Relaxed structures from a DFT study of Co(CO)2 adsorbed on Si-terminated CoSi2(111) precovered with 16.1 Si per nm²

They can include metastable forms and reference structures, such as a clean host or a free molecule. Learned potentials proposed many of the starting structures, and made any amorphous part.

A slab (C2Co37O2Si90), relaxed in rev-vdW-DF2 with the first 54 atoms held:
131
Lattice="11.3475 0 0 -5.6737 9.8272 0 0 0 30" pbc="T T F"
Si 0 2.184 6
Si 3.783 2.184 6
Si 7.565 2.184 6
Si -1.891 5.46 6
Si 1.891 5.46 6
Si 5.674 5.46 6
Si -3.782 8.735 6
Si 0 8.735 6
Si 3.783 8.735 6
Co 1.891 1.092 6.772
Co 5.674 1.092 6.772
Co 9.456 1.092 6.772
Co 0 4.368 6.772
Co 3.783 4.368 6.772
Co 7.565 4.368 6.772
Co -1.891 7.643 6.772
Co 1.891 7.643 6.772
Co 5.674 7.643 6.772
Si 0 0 7.544
Si 3.783 0 7.544
Si 7.565 0 7.544
Si -1.891 3.276 7.544
Si 1.891 3.276 7.544
Si 5.674 3.276 7.544
Si -3.783 6.552 7.544
Si 0 6.552 7.544
Si 3.783 6.552 7.544
Si 1.891 1.092 9.088
Si 5.674 1.092 9.088
Si 9.456 1.092 9.088
Si 0 4.368 9.088
Si 3.783 4.368 9.088
Si 7.565 4.368 9.088
Si -1.891 7.643 9.088
Si 1.891 7.643 9.088
Si 5.674 7.643 9.088
Co 0 0 9.861
Co 3.783 0 9.861
Co 7.565 0 9.861
Co -1.891 3.276 9.861
Co 1.891 3.276 9.861
Co 5.674 3.276 9.861
Co -3.783 6.552 9.861
Co 0 6.552 9.861
Co 3.783 6.552 9.861
Si 0 2.184 10.633
Si 3.783 2.184 10.633
Si 7.565 2.184 10.633
Si -1.891 5.46 10.633
Si 1.891 5.46 10.633
Si 5.674 5.46 10.633
Si -3.782 8.735 10.633
Si 0 8.735 10.633
Si 3.783 8.735 10.633
Si -1.864 3.259 12.185
Si 1.915 3.256 12.173
Si 5.705 3.257 12.178
Si -3.747 6.539 12.183
Si 0.019 6.541 12.183
Si 3.812 6.543 12.176
Si -5.646 9.81 12.184
Si -1.862 9.8 12.183
Si 1.921 9.812 12.186
Co 3.809 2.152 12.94
Co 1.904 5.456 12.941
Co 5.712 5.453 12.943
Co 0.024 2.17 12.952
Co 7.587 2.171 12.956
Co -1.869 5.442 12.957
Co -3.761 8.72 12.952
Co 0.03 8.725 12.963
Co 3.807 8.721 12.956
Si 3.8 4.355 13.62
Si 1.908 1.077 13.715
Si 5.696 1.079 13.728
Si 9.474 1.081 13.716
Si 0.016 4.356 13.717
Si 7.587 4.355 13.724
Si -1.87 7.633 13.716
Si 1.91 7.636 13.73
Si 5.695 7.635 13.723
Si 3.795 2.135 15.228
Si 0.006 2.166 15.247
Si 1.874 5.464 15.229
Si 5.713 5.462 15.228
Si 7.595 2.167 15.253
Si -1.875 5.446 15.256
Si -3.768 8.723 15.254
Si 0.024 8.728 15.267
Si 3.802 8.739 15.252
Co 3.782 4.349 15.906
Co 1.899 1.075 16.074
Co 5.696 1.086 16.097
Co 9.472 1.082 16.071
Co 0.008 4.353 16.076
Co 7.577 4.356 16.095
Co -1.875 7.632 16.058
Co 1.915 7.638 16.098
Co 5.688 7.631 16.093
Si 1.906 3.264 16.707
Si 5.661 3.281 16.675
Si 3.798 6.514 16.679
Si -1.877 3.26 16.794
Si -3.762 6.547 16.796
Si 0.017 6.542 16.796
Si -5.665 9.822 16.792
Si -1.877 9.82 16.794
Si 1.913 9.824 16.801
Si 3.777 4.35 18.083
Si 1.913 1.073 18.405
Si 5.688 1.085 18.435
Si 9.479 1.088 18.395
Si 0.006 4.376 18.407
Si 7.639 4.421 18.419
Si 1.904 7.637 18.436
Si -1.855 7.65 18.378
Si 5.769 7.658 18.419
Si 1.928 3.283 19.342
Si 5.675 3.355 19.276
Si 3.865 6.493 19.277
Si 0.006 6.553 19.443
Si -1.874 9.813 19.44
Si 0.023 0.007 19.455
Si 7.597 0.004 19.454
Si -1.86 3.267 19.452
Si -3.706 6.581 19.483
Co 3.758 4.339 20.345
C 4.278 3.114 21.497
C 2.964 5.399 21.504
O 4.551 2.338 22.309
O 2.433 6.025 22.318

A slab (C2Co37O2Si90), relaxed in rev-vdW-DF2 with the first 54 atoms held:
131
Lattice="11.3475 0 0 -5.6737 9.8272 0 0 0 30" pbc="T T F"
Si 0 2.184 6
Si 3.783 2.184 6
Si 7.565 2.184 6
Si -1.891 5.46 6
Si 1.891 5.46 6
Si 5.674 5.46 6
Si -3.782 8.735 6
Si 0 8.735 6
Si 3.783 8.735 6
Co 1.891 1.092 6.772
Co 5.674 1.092 6.772
Co 9.456 1.092 6.772
Co 0 4.368 6.772
Co 3.783 4.368 6.772
Co 7.565 4.368 6.772
Co -1.891 7.643 6.772
Co 1.891 7.643 6.772
Co 5.674 7.643 6.772
Si 0 0 7.544
Si 3.783 0 7.544
Si 7.565 0 7.544
Si -1.891 3.276 7.544
Si 1.891 3.276 7.544
Si 5.674 3.276 7.544
Si -3.783 6.552 7.544
Si 0 6.552 7.544
Si 3.783 6.552 7.544
Si 1.891 1.092 9.088
Si 5.674 1.092 9.088
Si 9.456 1.092 9.088
Si 0 4.368 9.088
Si 3.783 4.368 9.088
Si 7.565 4.368 9.088
Si -1.891 7.643 9.088
Si 1.891 7.643 9.088
Si 5.674 7.643 9.088
Co 0 0 9.861
Co 3.783 0 9.861
Co 7.565 0 9.861
Co -1.891 3.276 9.861
Co 1.891 3.276 9.861
Co 5.674 3.276 9.861
Co -3.783 6.552 9.861
Co 0 6.552 9.861
Co 3.783 6.552 9.861
Si 0 2.184 10.633
Si 3.783 2.184 10.633
Si 7.565 2.184 10.633
Si -1.891 5.46 10.633
Si 1.891 5.46 10.633
Si 5.674 5.46 10.633
Si -3.782 8.735 10.633
Si 0 8.735 10.633
Si 3.783 8.735 10.633
Si -1.862 3.259 12.175
Si 1.919 3.26 12.185
Si 5.696 3.254 12.175
Si -3.753 6.543 12.175
Si 0.038 6.542 12.182
Si 3.804 6.539 12.183
Si -5.646 9.811 12.185
Si -1.864 9.812 12.185
Si 1.918 9.799 12.182
Co 7.587 2.152 12.94
Co -1.852 5.456 12.94
Co 5.687 5.452 12.944
Co 0.023 2.17 12.952
Co 3.806 2.171 12.956
Co 1.917 5.443 12.957
Co -3.76 8.721 12.956
Co 0.019 8.724 12.958
Co 3.81 8.721 12.956
Si 7.587 4.355 13.621
Si 1.91 1.081 13.717
Si 5.689 1.079 13.729
Si 9.478 1.078 13.716
Si 0.022 4.355 13.716
Si 3.798 4.356 13.726
Si -1.872 7.637 13.729
Si 1.908 7.633 13.717
Si 5.691 7.635 13.725
Si 7.586 2.135 15.228
Si 0.028 2.167 15.248
Si -1.838 5.466 15.228
Si 5.671 5.461 15.231
Si 3.787 2.167 15.253
Si 1.911 5.447 15.257
Si -3.766 8.739 15.253
Si 0.011 8.729 15.265
Si 3.803 8.723 15.256
Co 7.6 4.349 15.907
Co 1.907 1.083 16.072
Co 5.682 1.085 16.096
Co 9.479 1.076 16.075
Co 0.025 4.354 16.076
Co 3.803 4.356 16.095
Co -1.882 7.64 16.096
Co 1.908 7.634 16.058
Co 5.693 7.631 16.093
Si -1.876 3.266 16.706
Si 5.716 3.28 16.675
Si 7.582 6.515 16.681
Si 1.905 3.261 16.793
Si 0.012 6.544 16.794
Si 3.79 6.547 16.798
Si -5.654 9.822 16.793
Si -1.886 9.824 16.8
Si 1.903 9.82 16.794
Si 7.599 4.35 18.084
Si 1.897 1.087 18.395
Si 5.686 1.079 18.435
Si 9.458 1.068 18.405
Si 0.015 4.372 18.407
Si 3.734 4.418 18.421
Si -1.881 7.636 18.436
Si 1.881 7.648 18.378
Si 5.606 7.657 18.419
Si 5.697 3.348 19.268
Si 9.439 3.277 19.346
Si 7.509 6.494 19.281
Si 0.018 6.55 19.439
Si 1.9 9.809 19.445
Si 0.003 0.008 19.452
Si 3.776 0.001 19.457
Si 1.883 3.266 19.453
Si 3.733 6.58 19.481
Co 7.608 4.34 20.345
C 7.038 3.15 21.512
C -2.906 5.378 21.497
O 6.732 2.396 22.334
O -2.353 5.989 22.307
